Relaxed structures from a DFT study of Ag on Al's site at the 1/2⟨110⟩ edge dislocation in Al (Fm-3m)

They can include metastable forms and reference structures, such as a clean host or a free molecule. Learned potentials proposed many of the starting structures, and made any amorphous part.

The defect in the dipole's cell (AgAl743), relaxed in PBEsol with the first 504 atoms held:
744
Lattice="44.2214 0 0 0.0733 27.8419 2.4589 0 0 9.8355" pbc="T T T"
Al 5.705 1.381 0.748
Al 17.616 1.38 0.744
Al 8.663 1.494 0.717
Al 11.652 1.538 0.703
Al 14.649 1.497 0.713
Al 23.516 1.069 0.798
Al 2.763 1.239 0.775
Al 20.571 1.227 0.774
Al 29.549 7.71 0.784
Al 32.38 7.662 0.786
Al 35.214 7.672 0.785
Al 38.047 7.735 0.78
Al 26.724 7.805 0.781
Al 40.875 7.838 0.775
Al 23.913 7.932 0.781
Al 43.688 7.966 0.775
Al 2.254 8.104 0.787
Al 21.132 8.079 0.795
Al 18.395 8.247 0.841
Al 4.997 8.258 0.827
Al 7.69 8.405 0.917
Al 15.707 8.394 0.939
Al 10.361 8.413 1.019
Al 13.035 8.398 1.031
Al 7.086 3.719 1.524
Al 16.238 3.718 1.517
Al 10.112 3.793 1.476
Al 13.195 3.79 1.47
Al 27.994 3.139 1.628
Al 25.085 3.265 1.61
Al 42.499 3.298 1.605
Al 1.188 3.435 1.587
Al 22.164 3.411 1.589
Al 4.118 3.578 1.564
Al 19.221 3.568 1.561
Al 30.992 10.008 1.591
Al 33.796 9.988 1.591
Al 36.602 10.023 1.591
Al 28.193 10.083 1.593
Al 39.405 10.11 1.591
Al 25.406 10.202 1.598
Al 42.198 10.234 1.595
Al 0.751 10.38 1.605
Al 22.637 10.352 1.61
Al 3.505 10.539 1.625
Al 19.889 10.521 1.634
Al 22.864 17.443 1.628
Al 3.306 17.599 1.646
Al 20.097 17.596 1.641
Al 6.101 17.719 1.649
Al 17.312 17.719 1.646
Al 8.904 17.8 1.65
Al 11.71 17.828 1.65
Al 14.514 17.8 1.649
Al 6.241 10.697 1.658
Al 17.155 10.689 1.668
Al 8.977 10.79 1.696
Al 11.7 10.8 1.716
Al 14.421 10.78 1.704
Al 11.655 6.036 2.095
Al 8.524 6.027 2.199
Al 14.783 6.018 2.173
Al 5.454 5.922 2.335
Al 17.883 5.912 2.322
Al 32.364 5.342 2.441
Al 29.497 5.393 2.436
Al 35.23 5.352 2.439
Al 38.097 5.42 2.431
Al 26.625 5.492 2.425
Al 40.967 5.527 2.42
Al 23.745 5.62 2.411
Al 43.842 5.652 2.407
Al 2.512 5.784 2.388
Al 20.845 5.761 2.386
Al 26.855 12.482 2.41
Al 24.095 12.63 2.425
Al 43.51 12.657 2.426
Al 2.047 12.819 2.445
Al 21.346 12.799 2.448
Al 22.008 26.727 2.445
Al 4.394 26.88 2.424
Al 19.069 26.879 2.423
Al 7.321 27.003 2.404
Al 16.133 27.007 2.401
Al 4.802 12.976 2.467
Al 18.598 12.964 2.473
Al 7.563 13.094 2.491
Al 10.326 13.146 2.512
Al 13.083 13.143 2.515
Al 15.841 13.085 2.497
Al 21.592 19.866 2.459
Al 4.633 19.992 2.464
Al 18.784 19.995 2.46
Al 7.463 20.091 2.46
Al 10.297 20.148 2.455
Al 13.13 20.15 2.454
Al 15.961 20.096 2.456
Al 24.955 26.569 2.469
Al 22.045 1.147 3.245
Al 1.297 1.166 3.244
Al 4.233 1.311 3.221
Al 19.095 1.305 3.219
Al 7.181 1.444 3.191
Al 16.135 1.446 3.186
Al 10.153 1.526 3.166
Al 13.155 1.528 3.164
Al 30.964 7.679 3.245
Al 33.797 7.66 3.245
Al 36.631 7.697 3.241
Al 28.135 7.753 3.241
Al 39.463 7.782 3.236
Al 25.316 7.866 3.239
Al 42.284 7.9 3.233
Al 0.865 8.034 3.237
Al 22.517 8.003 3.244
Al 25.527 14.91 3.235
Al 24.986 0.992 3.268
Al 3.632 8.179 3.261
Al 19.757 8.16 3.271
Al 6.349 8.34 3.325
Al 17.047 8.333 3.343
Al 0.611 15.098 3.266
Al 22.78 15.08 3.26
Al 20.027 15.244 3.281
Al 3.373 15.255 3.282
Al 6.145 15.385 3.292
Al 17.263 15.379 3.293
Al 8.927 15.467 3.3
Al 11.709 15.494 3.305
Al 14.488 15.464 3.302
Al 23.22 22.108 3.301
Al 3.112 22.243 3.283
Al 20.329 22.245 3.282
Al 5.983 22.359 3.272
Al 8.851 22.444 3.263
Al 14.583 22.448 3.261
Al 17.453 22.364 3.269
Al 11.717 22.477 3.258
Al 9.027 8.428 3.433
Al 11.697 8.394 3.499
Al 14.37 8.41 3.452
Al 11.652 3.796 3.923
Al 2.65 3.506 4.036
Al 20.697 3.488 4.035
Al 17.735 3.647 4
Al 5.596 3.651 4.005
Al 8.59 3.769 3.958
Al 14.726 3.768 3.95
Al 32.394 9.991 4.05
Al 35.199 9.999 4.049
Al 38.005 10.061 4.05
Al 26.541 3.199 4.078
Al 23.627 3.337 4.059
Al 43.952 3.366 4.055
Al 29.592 10.04 4.051
Al 26.798 10.138 4.054
Al 40.803 10.168 4.051
Al 24.019 10.274 4.062
Al 43.587 10.305 4.057
Al 21.261 10.434 4.079
Al 2.13 10.458 4.072
Al 4.874 10.62 4.099
Al 18.521 10.609 4.109
Al 15.787 10.747 4.146
Al 7.609 10.757 4.136
Al 24.239 17.359 4.075
Al 1.915 17.529 4.102
Al 21.483 17.522 4.095
Al 4.702 17.663 4.107
Al 18.706 17.662 4.103
Al 7.502 17.765 4.108
Al 10.307 17.821 4.109
Al 13.113 17.821 4.108
Al 15.914 17.766 4.107
Al 21.895 24.46 4.102
Al 4.472 24.598 4.084
Al 18.979 24.6 4.082
Al 7.372 24.71 4.068
Al 16.072 24.715 4.065
Al 10.271 24.779 4.057
Al 13.17 24.782 4.056
Al 10.341 10.801 4.169
Al 13.059 10.794 4.173
Al 10.096 6.039 4.586
Al 13.213 6.032 4.57
Al 6.968 5.985 4.738
Al 16.353 5.978 4.715
Al 19.376 5.836 4.822
Al 3.973 5.853 4.828
Al 11.724 27.094 4.846
Al 33.797 5.339 4.899
Al 28.062 5.438 4.89
Al 30.931 5.361 4.898
Al 36.663 5.38 4.894
Al 39.532 5.47 4.885
Al 25.187 5.554 4.878
Al 42.403 5.588 4.873
Al 1.063 5.718 4.858
Al 22.299 5.689 4.859
Al 28.239 12.423 4.863
Al 25.473 12.552 4.875
Al 42.129 12.58 4.878
Al 0.669 12.738 4.894
Al 22.72 12.714 4.894
Al 3.424 12.899 4.914
Al 19.973 12.884 4.919
Al 6.181 13.042 4.938
Al 17.221 13.032 4.944
Al 22.986 19.793 4.912
Al 3.223 19.931 4.925
Al 20.191 19.933 4.919
Al 6.047 20.046 4.921
Al 17.374 20.05 4.917
Al 8.88 20.126 4.916
Al 14.546 20.129 4.914
Al 11.713 20.156 4.913
Al 23.481 26.648 4.915
Al 2.931 26.811 4.892
Al 20.538 26.804 4.893
Al 5.857 26.946 4.872
Al 17.601 26.947 4.871
Al 8.787 27.05 4.854
Al 14.664 27.054 4.852
Al 8.945 13.128 4.961
Al 14.462 13.121 4.967
Al 11.705 13.151 4.976
Al 8.663 1.494 5.635
Al 11.652 1.538 5.621
Al 14.649 1.497 5.631
Al 23.516 1.069 5.716
Al 2.763 1.239 5.692
Al 20.571 1.227 5.692
Al 5.705 1.381 5.666
Al 17.616 1.38 5.662
Al 29.549 7.71 5.702
Al 32.38 7.662 5.704
Al 35.214 7.672 5.702
Al 38.047 7.735 5.698
Al 26.724 7.805 5.698
Al 40.875 7.838 5.693
Al 23.913 7.932 5.698
Al 43.688 7.966 5.693
Al 2.254 8.104 5.704
Al 21.132 8.079 5.712
Al 4.997 8.258 5.745
Al 24.154 14.994 5.707
Al 1.99 15.178 5.734
Al 21.405 15.164 5.73
Al 4.758 15.325 5.746
Al 18.647 15.317 5.747
Al 21.772 22.178 5.749
Al 4.548 22.304 5.736
Al 18.89 22.308 5.734
Al 7.418 22.407 5.726
Al 16.018 22.412 5.723
Al 10.284 22.468 5.719
Al 13.15 22.47 5.718
Al 18.395 8.247 5.759
Al 7.69 8.405 5.835
Al 7.536 15.433 5.756
Al 15.876 15.428 5.757
Al 10.318 15.488 5.762
Al 13.099 15.486 5.763
Al 10.361 8.413 5.937
Al 13.035 8.397 5.948
Al 15.707 8.394 5.856
Al 7.086 3.719 6.442
Al 16.238 3.718 6.435
Al 10.112 3.792 6.393
Al 13.195 3.789 6.388
Al 27.994 3.139 6.546
Al 25.085 3.265 6.528
Al 42.499 3.298 6.522
Al 1.188 3.435 6.505
Al 22.164 3.411 6.507
Al 4.118 3.578 6.481
Al 19.221 3.568 6.479
Al 30.992 10.008 6.509
Al 33.796 9.988 6.508
Al 36.602 10.023 6.508
Al 28.193 10.083 6.511
Al 39.405 10.11 6.509
Al 25.406 10.202 6.516
Al 42.198 10.234 6.512
Al 0.751 10.38 6.522
Al 22.637 10.352 6.528
Al 3.505 10.539 6.543
Al 22.864 17.443 6.545
Al 20.435 24.532 6.55
Al 5.922 24.658 6.534
Al 17.525 24.662 6.532
Al 8.822 24.752 6.52
Al 11.72 24.79 6.514
Al 14.621 24.756 6.518
Al 19.889 10.521 6.552
Al 6.241 10.697 6.576
Al 17.155 10.689 6.586
Al 8.977 10.79 6.614
Al 11.7 10.8 6.634
Al 14.421 10.78 6.622
Al 3.306 17.599 6.564
Al 20.097 17.596 6.559
Al 6.101 17.719 6.567
Al 17.312 17.719 6.564
Al 8.904 17.8 6.567
Al 11.71 17.828 6.567
Al 14.514 17.8 6.566
Al 23.359 24.385 6.572
Al 3.02 24.534 6.551
Al 11.655 6.036 7.013
Al 8.525 6.027 7.116
Al 14.782 6.018 7.09
Al 17.883 5.912 7.24
Al 38.097 5.42 7.349
Al 26.625 5.492 7.343
Al 40.967 5.527 7.338
Al 23.745 5.62 7.328
Al 43.842 5.652 7.325
Al 2.512 5.784 7.306
Al 20.845 5.761 7.304
Al 5.454 5.922 7.253
Al 26.855 12.481 7.327
Al 24.095 12.63 7.343
Al 43.51 12.657 7.344
Al 4.394 26.88 7.342
Al 19.069 26.879 7.341
Al 7.321 27.003 7.321
Al 16.133 27.007 7.319
Al 10.255 27.081 7.307
Al 13.195 27.084 7.307
Al 32.364 5.342 7.358
Al 29.497 5.393 7.354
Al 35.23 5.352 7.356
Al 2.047 12.819 7.362
Al 21.346 12.799 7.365
Al 4.802 12.976 7.385
Al 18.598 12.964 7.391
Al 7.563 13.094 7.408
Al 10.326 13.146 7.43
Al 13.083 13.143 7.433
Al 15.841 13.085 7.415
Al 21.592 19.866 7.376
Al 4.633 19.992 7.382
Al 18.784 19.995 7.377
Al 7.463 20.091 7.377
Al 10.297 20.148 7.373
Al 13.13 20.15 7.372
Al 15.961 20.096 7.374
Al 24.955 26.569 7.387
Al 22.008 26.727 7.363
Al 4.233 1.311 8.139
Al 19.095 1.305 8.136
Al 7.181 1.444 8.108
Al 16.135 1.446 8.104
Al 10.153 1.526 8.083
Al 13.154 1.528 8.081
Al 24.986 0.992 8.185
Al 22.045 1.147 8.163
Al 1.297 1.166 8.161
Al 30.964 7.68 8.162
Al 33.797 7.66 8.162
Al 36.631 7.697 8.159
Al 28.135 7.753 8.158
Al 39.463 7.782 8.153
Al 25.316 7.866 8.156
Al 42.284 7.9 8.15
Al 0.865 8.034 8.155
Al 22.518 8.003 8.161
Al 3.632 8.179 8.178
Al 19.757 8.159 8.188
Al 6.349 8.34 8.242
Al 25.527 14.91 8.153
Al 0.611 15.098 8.184
Al 22.78 15.08 8.178
Al 20.027 15.244 8.198
Al 3.373 15.255 8.199
Al 6.145 15.385 8.21
Al 17.263 15.379 8.211
Al 8.927 15.467 8.218
Al 11.709 15.494 8.223
Al 14.488 15.464 8.22
Al 23.22 22.108 8.219
Al 3.112 22.243 8.201
Al 20.329 22.245 8.2
Al 5.983 22.359 8.19
Al 8.851 22.444 8.18
Al 14.583 22.448 8.178
Al 17.453 22.364 8.187
Al 11.717 22.477 8.176
Al 17.047 8.334 8.26
Al 9.026 8.428 8.35
Al 11.697 8.394 8.416
Al 14.37 8.41 8.369
Al 11.652 3.796 8.841
Al 17.735 3.647 8.917
Al 5.597 3.651 8.922
Al 8.59 3.769 8.875
Al 14.726 3.768 8.867
Al 26.541 3.199 8.996
Al 23.627 3.337 8.976
Al 43.952 3.366 8.972
Al 2.649 3.506 8.953
Al 20.697 3.488 8.953
Al 29.592 10.04 8.968
Al 32.394 9.991 8.967
Al 35.199 9.999 8.967
Al 26.798 10.138 8.971
Al 38.005 10.061 8.967
Al 40.803 10.168 8.969
Al 24.019 10.274 8.979
Al 43.587 10.305 8.975
Al 21.261 10.434 8.996
Al 2.13 10.458 8.99
Al 4.874 10.62 9.017
Al 18.522 10.609 9.026
Al 24.239 17.359 8.993
Al 1.915 17.529 9.019
Al 21.483 17.522 9.012
Al 4.702 17.663 9.024
Al 18.706 17.662 9.021
Al 7.502 17.765 9.025
Al 10.307 17.821 9.026
Al 13.113 17.821 9.025
Al 15.914 17.766 9.024
Al 21.895 24.46 9.019
Al 4.472 24.598 9.001
Al 18.979 24.6 8.999
Al 7.372 24.71 8.985
Al 16.072 24.715 8.983
Al 10.271 24.779 8.975
Al 13.17 24.782 8.974
Al 15.787 10.747 9.063
Al 7.609 10.757 9.053
Al 10.341 10.801 9.086
Al 13.059 10.794 9.09
Al 10.095 6.039 9.503
Al 13.213 6.032 9.488
Al 16.352 5.978 9.631
Al 19.376 5.836 9.739
Al 3.973 5.853 9.745
Al 6.968 5.985 9.654
Al 33.797 5.339 9.816
Al 28.062 5.438 9.807
Al 30.931 5.361 9.815
Al 36.663 5.38 9.811
Al 39.532 5.47 9.802
Al 25.187 5.554 9.795
Al 42.403 5.588 9.79
Al 1.063 5.718 9.775
Al 22.299 5.689 9.777
Al 28.239 12.423 9.78
Al 25.473 12.552 9.792
Al 42.129 12.58 9.795
Al 0.669 12.738 9.811
Al 22.72 12.714 9.812
Al 3.424 12.899 9.832
Al 19.973 12.884 9.837
Al 22.986 19.793 9.829
Al 3.223 19.932 9.842
Al 20.191 19.933 9.836
Al 6.047 20.046 9.838
Al 17.374 20.05 9.834
Al 8.88 20.126 9.833
Al 14.546 20.129 9.831
Al 11.713 20.156 9.83
Al 23.481 26.648 9.833
Al 2.931 26.811 9.81
Al 20.538 26.804 9.81
Al 5.857 26.946 9.79
Al 17.601 26.948 9.788
Al 8.787 27.05 9.771
Al 11.724 27.094 9.764
Al 14.664 27.054 9.77
Al 6.181 13.042 9.855
Al 17.221 13.032 9.861
Al 8.945 13.128 9.878
Al 14.462 13.122 9.884
Al 11.705 13.151 9.893
Al 24.154 14.994 10.624
Al 21.405 15.164 10.648
Al 7.418 22.407 10.643
Al 16.018 22.412 10.64
Al 10.284 22.468 10.636
Al 13.15 22.47 10.635
Al 1.99 15.178 10.651
Al 4.758 15.325 10.664
Al 18.647 15.317 10.664
Al 7.536 15.433 10.673
Al 15.876 15.428 10.674
Al 10.318 15.488 10.68
Al 13.099 15.486 10.681
Al 21.772 22.178 10.667
Al 4.548 22.304 10.654
Al 18.89 22.308 10.651
Al 17.525 24.662 11.449
Al 8.822 24.751 11.437
Al 11.72 24.79 11.431
Al 14.621 24.756 11.435
Al 23.359 24.385 11.489
Al 3.02 24.534 11.468
Al 20.435 24.532 11.468
Al 5.922 24.658 11.452
Al 10.255 27.081 12.225
Al 13.195 27.084 12.224
Al 35.267 0.729 0.85
Al 29.389 0.796 0.842
Al 38.2 0.826 0.833
Al 26.454 0.919 0.82
Al 41.13 0.954 0.813
Al 44.055 1.095 0.794
Al 32.332 0.722 0.853
Al 31.077 17.028 1.535
Al 33.797 17.018 1.528
Al 33.799 3.026 1.643
Al 30.899 3.05 1.641
Al 36.695 3.072 1.635
Al 39.597 3.172 1.621
Al 36.519 17.031 1.551
Al 28.342 17.109 1.569
Al 39.259 17.132 1.582
Al 25.609 17.272 1.602
Al 41.997 17.295 1.615
Al 0.53 17.453 1.636
Al 32.456 19.413 2.212
Al 35.132 19.428 2.235
Al 29.785 19.408 2.297
Al 37.816 19.402 2.325
Al 32.405 12.327 2.394
Al 35.186 12.331 2.395
Al 29.626 12.376 2.4
Al 37.968 12.394 2.402
Al 40.745 12.508 2.412
Al 27.1 19.546 2.394
Al 40.51 19.574 2.411
Al 24.37 19.716 2.443
Al 1.469 26.74 2.442
Al 43.254 19.728 2.453
Al 1.82 19.867 2.465
Al 30.874 26.31 2.536
Al 33.881 26.258 2.535
Al 36.867 26.324 2.517
Al 27.909 26.417 2.501
Al 39.824 26.454 2.487
Al 42.762 26.595 2.461
Al 31.039 14.686 3.189
Al 33.798 14.664 3.182
Al 36.556 14.695 3.198
Al 28.279 14.767 3.211
Al 39.32 14.791 3.221
Al 42.078 14.936 3.245
Al 30.861 0.749 3.307
Al 33.799 0.718 3.309
Al 36.733 0.772 3.298
Al 27.922 0.853 3.291
Al 39.667 0.887 3.282
Al 42.592 1.023 3.263
Al 26.144 21.959 3.344
Al 41.563 21.981 3.316
Al 0.239 22.115 3.295
Al 38.607 21.833 3.385
Al 29.18 21.823 3.461
Ag 35.537 21.854 3.467
Al 32.274 21.767 3.605
Al 32.434 17.009 3.985
Al 35.157 17.027 3.993
Al 29.707 17.053 4.011
Al 37.885 17.072 4.026
Al 26.975 17.184 4.046
Al 32.349 3.028 4.102
Al 35.247 3.041 4.097
Al 29.447 3.088 4.095
Al 38.146 3.117 4.086
Al 41.048 3.234 4.072
Al 40.622 17.217 4.058
Al 43.371 17.377 4.086
Al 39.934 24.183 4.146
Al 24.826 24.307 4.127
Al 42.877 24.329 4.117
Al 1.569 24.467 4.099
Al 30.792 24.042 4.227
Al 33.886 23.988 4.225
Al 27.79 24.149 4.163
Al 36.964 24.065 4.197
Al 31.113 19.393 4.707
Al 33.782 19.403 4.665
Al 36.454 19.423 4.721
Al 28.442 19.46 4.809
Al 39.14 19.496 4.835
Al 31.015 12.344 4.855
Al 33.795 12.322 4.852
Al 36.578 12.355 4.857
Al 39.359 12.446 4.865
Al 25.74 19.633 4.883
Al 41.867 19.658 4.896
Al 0.42 19.799 4.92
Al 26.43 26.491 4.942
Al 41.296 26.524 4.932
Al 44.228 26.669 4.91
Al 32.374 26.276 4.993
Al 35.373 26.277 4.985
Al 29.385 26.359 4.98
Al 38.356 26.394 4.962
Al 32.418 14.668 5.642
Al 35.176 14.674 5.646
Al 38.202 0.825 5.749
Al 26.455 0.92 5.739
Al 41.129 0.953 5.731
Al 44.055 1.095 5.712
Al 29.658 14.717 5.66
Al 37.939 14.735 5.669
Al 26.901 14.832 5.682
Al 40.699 14.861 5.692
Al 43.454 15.018 5.715
Al 1.676 22.179 5.747
Al 32.328 0.725 5.77
Al 35.267 0.74 5.765
Al 29.392 0.793 5.759
Al 27.64 21.883 5.847
Al 40.082 21.912 5.8
Al 24.674 22.035 5.777
Al 43.013 22.048 5.761
Al 37.011 21.816 5.942
Al 30.742 21.785 6.013
Al 33.891 21.772 6.04
Al 33.794 17.014 6.444
Al 39.598 3.172 6.538
Al 31.073 17.025 6.454
Al 36.519 17.038 6.465
Al 28.34 17.107 6.488
Al 39.253 17.141 6.5
Al 25.608 17.272 6.521
Al 41.992 17.3 6.531
Al 33.798 3.025 6.561
Al 30.898 3.051 6.559
Al 36.697 3.072 6.552
Al 0.529 17.455 6.554
Al 38.446 24.114 6.619
Al 26.303 24.228 6.601
Al 41.411 24.257 6.586
Al 0.115 24.399 6.566
Al 32.344 24.014 6.683
Al 35.415 24.03 6.698
Al 29.28 24.084 6.653
Al 32.45 19.414 7.129
Al 35.125 19.405 7.139
Al 29.78 19.405 7.216
Al 37.794 19.435 7.245
Al 32.405 12.325 7.312
Al 35.187 12.333 7.313
Al 29.626 12.376 7.317
Al 37.968 12.394 7.32
Al 40.746 12.508 7.33
Al 27.098 19.545 7.313
Al 40.495 19.582 7.329
Al 24.369 19.716 7.361
Al 43.248 19.73 7.369
Al 1.818 19.866 7.382
Al 30.877 26.305 7.448
Al 36.867 26.332 7.433
Al 27.906 26.419 7.421
Al 39.827 26.452 7.405
Al 42.764 26.596 7.38
Al 1.469 26.74 7.36
Al 33.871 26.276 7.454
Al 31.038 14.685 8.108
Al 33.797 14.664 8.1
Al 36.556 14.697 8.115
Al 28.278 14.766 8.129
Al 39.321 14.79 8.138
Al 33.799 0.719 8.232
Al 30.859 0.75 8.227
Al 36.735 0.776 8.22
Al 27.923 0.852 8.208
Al 39.666 0.885 8.199
Al 42.592 1.023 8.18
Al 42.077 14.937 8.161
Al 41.561 21.981 8.232
Al 0.238 22.114 8.212
Al 38.6 21.847 8.301
Al 26.146 21.96 8.263
Al 29.172 21.823 8.378
Al 32.315 21.779 8.502
Al 35.443 21.778 8.48
Al 32.437 17.018 8.904
Al 35.155 17.018 8.912
Al 29.708 17.054 8.929
Al 37.89 17.073 8.943
Al 32.348 3.029 9.02
Al 35.247 3.04 9.017
Al 29.447 3.089 9.012
Al 38.148 3.118 9.004
Al 41.048 3.233 8.989
Al 26.975 17.184 8.965
Al 40.624 17.217 8.975
Al 43.37 17.376 9.003
Al 24.827 24.307 9.044
Al 42.878 24.329 9.034
Al 1.57 24.467 9.017
Al 30.802 24.036 9.13
Al 36.954 24.049 9.11
Al 27.788 24.151 9.085
Al 39.94 24.185 9.06
Al 33.878 24.011 9.164
Al 31.122 19.399 9.619
Al 33.796 19.43 9.582
Al 36.463 19.388 9.654
Al 28.446 19.462 9.728
Al 31.015 12.344 9.773
Al 33.795 12.322 9.771
Al 36.578 12.356 9.775
Al 39.358 12.445 9.783
Al 39.149 19.495 9.751
Al 25.742 19.634 9.801
Al 41.873 19.655 9.811
Al 0.421 19.799 9.837
Al 44.227 26.668 9.828
Al 32.372 26.278 9.916
Al 35.378 26.298 9.898
Al 29.392 26.354 9.895
Al 38.347 26.385 9.878
Al 26.43 26.491 9.862
Al 41.295 26.524 9.851
Al 29.659 14.718 10.576
Al 32.419 14.671 10.56
Al 35.175 14.672 10.565
Al 37.938 14.735 10.586
Al 26.901 14.832 10.6
Al 40.701 14.857 10.608
Al 43.455 15.016 10.632
Al 40.097 21.908 10.715
Al 24.674 22.034 10.693
Al 43.015 22.048 10.678
Al 1.677 22.18 10.665
Al 37.087 21.784 10.82
Al 27.645 21.886 10.769
Al 30.74 21.785 10.908
Al 33.845 21.783 10.99
Al 38.462 24.114 11.542
Al 26.302 24.228 11.52
Al 41.41 24.256 11.505
Al 0.115 24.398 11.484
Al 32.317 24.02 11.619
Al 35.439 24.025 11.566
Al 29.291 24.082 11.567
